Relaxed structures: GaN/In0.25Al0.5625Ga0.1875N on GaN(0001)

Each layer is strained to the substrate's lattice, and an alloy is one quasirandom cell.

A superlattice of the two layers (Al13Ga29In6N48), relaxed in r2SCAN:
96
Lattice="6.364 0 0 -3.182 5.5114 0 0 0 31.3298" pbc="T T T"
N 1.595 0.886 0.57
N 4.755 0.885 0.565
N 3.175 3.665 0.581
N -0.006 3.66 0.796
Ga 3.176 1.819 1.233
Ga -0.007 1.786 1.262
Ga -1.617 4.585 1.298
Ga 1.605 4.586 1.298
N -0.004 1.808 3.219
N 3.178 1.826 3.201
N -1.607 4.585 3.241
N 1.599 4.586 3.241
Ga -0.003 3.656 3.844
Ga 1.59 0.91 3.868
Ga 4.766 0.91 3.869
Ga 3.178 3.656 3.877
N 1.592 0.915 5.818
N 4.769 0.915 5.819
N -0.001 3.666 5.805
N 3.181 3.664 5.825
Ga -0.001 1.833 6.455
Ga 3.181 1.83 6.467
Ga -1.589 4.587 6.452
Ga 1.587 4.587 6.452
N 0.001 1.838 8.408
N 3.183 1.836 8.417
N -1.588 4.595 8.406
N 1.59 4.595 8.406
Ga 3.183 3.678 9.042
Ga 1.59 0.92 9.053
Ga 4.777 0.92 9.053
Ga 0.001 3.675 9.051
N 1.591 0.927 11.008
N 4.78 0.927 11.007
N 0.004 3.681 11.004
N 3.185 3.685 10.989
Ga 3.186 1.853 11.632
Ga -1.591 4.597 11.638
Ga 1.598 4.598 11.638
Ga 0.003 1.85 11.659
N 0.004 1.858 13.625
N 3.189 1.865 13.578
N -1.592 4.598 13.586
N 1.604 4.599 13.586
Ga 1.618 0.926 14.213
Ga 4.758 0.925 14.22
Ga 0.007 3.713 14.246
Ga 3.188 3.686 14.26
N 1.702 0.844 16.138
N 4.68 0.844 16.152
N 3.189 3.718 16.245
N 0.009 3.836 16.202
In 0.013 1.84 16.843
Al -1.581 4.626 16.812
Al 1.598 4.622 16.825
Ga 3.187 1.83 16.867
N -1.657 4.717 18.697
N 1.673 4.706 18.722
N 0.017 1.723 18.943
N 3.183 1.797 18.873
Ga 3.204 3.715 19.381
Al 1.579 0.907 19.493
Al 4.8 0.924 19.467
In -0.008 3.717 19.538
N 4.908 0.986 21.345
N 3.3 3.745 21.313
N 1.476 0.881 21.42
N -0.081 3.587 21.66
In 3.193 1.848 22.148
Al -0.004 1.805 22.159
Ga -1.61 4.606 22.187
In 1.643 4.61 22.22
N -0.012 1.813 24.134
N -1.62 4.585 24.176
N 3.177 1.845 24.29
N 1.598 4.583 24.34
Al 1.585 0.902 24.77
Al 4.76 0.915 24.815
Al -0.023 3.671 24.777
Al 3.185 3.67 24.858
N 1.669 0.824 26.637
N 4.675 0.84 26.67
N -0.022 3.802 26.683
N 3.18 3.7 26.752
Al -1.603 4.605 27.331
Al 1.58 4.604 27.31
In -0.001 1.823 27.397
Ga 3.168 1.814 27.366
N -1.688 4.694 29.221
N 1.667 4.689 29.21
N 3.17 1.786 29.365
N -0.009 1.695 29.499
Ga 3.17 3.689 29.925
Al 1.585 0.894 29.997
Al 4.759 0.892 29.987
In -0.009 3.714 30.021

A superlattice of the two layers (Al12Ga29In7N48), relaxed in r2SCAN:
96
Lattice="6.364 0 0 -3.182 5.5114 0 0 0 31.3298" pbc="T T T"
N -0.018 1.792 0.563
N -1.622 4.577 0.642
N 3.171 1.82 0.777
N 1.584 4.575 0.824
Ga 1.556 0.895 1.318
Ga -0.035 3.628 1.291
Ga 4.78 0.915 1.365
Ga 3.184 3.658 1.382
N 1.568 0.9 3.271
N 4.768 0.911 3.302
N -0.024 3.646 3.255
N 3.178 3.659 3.313
Ga -0.01 1.824 3.931
Ga 3.165 1.818 3.918
Ga -1.597 4.578 3.923
Ga 1.57 4.573 3.904
N -0.005 1.826 5.871
N 3.172 1.822 5.865
N -1.594 4.582 5.866
N 1.579 4.579 5.855
Ga 1.585 0.906 6.505
Ga 4.765 0.904 6.495
Ga -0.006 3.664 6.504
Ga 3.173 3.664 6.491
N 1.587 0.911 8.449
N 4.771 0.91 8.442
N -0.003 3.669 8.448
N 3.178 3.671 8.439
Ga -0.004 1.832 9.079
Ga 3.181 1.834 9.071
Ga -1.595 4.585 9.083
Ga 1.589 4.586 9.082
N 0.001 1.84 11.025
N 3.186 1.841 11.013
N -1.589 4.59 11.031
N 1.593 4.592 11.031
Ga 1.599 0.924 11.645
Ga 4.771 0.923 11.655
Ga 0.004 3.674 11.671
Ga 3.183 3.669 11.666
N 1.607 0.933 13.582
N 4.771 0.931 13.598
N 0.008 3.679 13.626
N 3.187 3.669 13.615
Ga 0.012 1.825 14.229
Ga -1.592 4.617 14.222
Ga 1.605 4.611 14.24
Ga 3.184 1.834 14.271
N -1.656 4.709 16.145
N 0.019 1.711 16.158
N 1.676 4.696 16.176
N 3.184 1.798 16.255
Al 1.569 0.921 16.839
Al 4.813 0.938 16.808
Ga 3.207 3.705 16.787
In -0.007 3.671 16.892
N 4.935 1.023 18.681
N 3.307 3.753 18.7
N 1.471 0.909 18.764
N -0.07 3.602 19.014
Al 0.008 1.828 19.527
In 3.203 1.851 19.493
Ga -1.599 4.626 19.529
In 1.648 4.642 19.553
N -0.001 1.829 21.485
N -1.608 4.604 21.512
N 3.19 1.859 21.629
N 1.611 4.602 21.673
Al 1.6 0.917 22.107
Al -0.01 3.692 22.109
Al 4.769 0.929 22.158
Al 3.197 3.686 22.191
N 1.686 0.837 23.964
N 4.684 0.854 24.008
N -0.008 3.822 24.003
N 3.191 3.713 24.085
Al 1.587 4.616 24.643
In 0.015 1.843 24.702
Ga 3.176 1.824 24.706
Al -1.586 4.62 24.652
N -1.662 4.709 26.53
N 1.665 4.695 26.541
N 3.173 1.79 26.701
N 0.011 1.714 26.787
Ga 3.194 3.707 27.21
Al 1.576 0.897 27.323
Al 4.787 0.912 27.287
In -0.011 3.714 27.365
N 3.288 3.732 29.143
N 1.474 0.868 29.235
N 4.894 0.972 29.159
N -0.086 3.578 29.476
Al -0.01 1.79 29.949
In 3.186 1.832 29.975
Ga -1.615 4.596 29.996
In 1.632 4.604 30.045
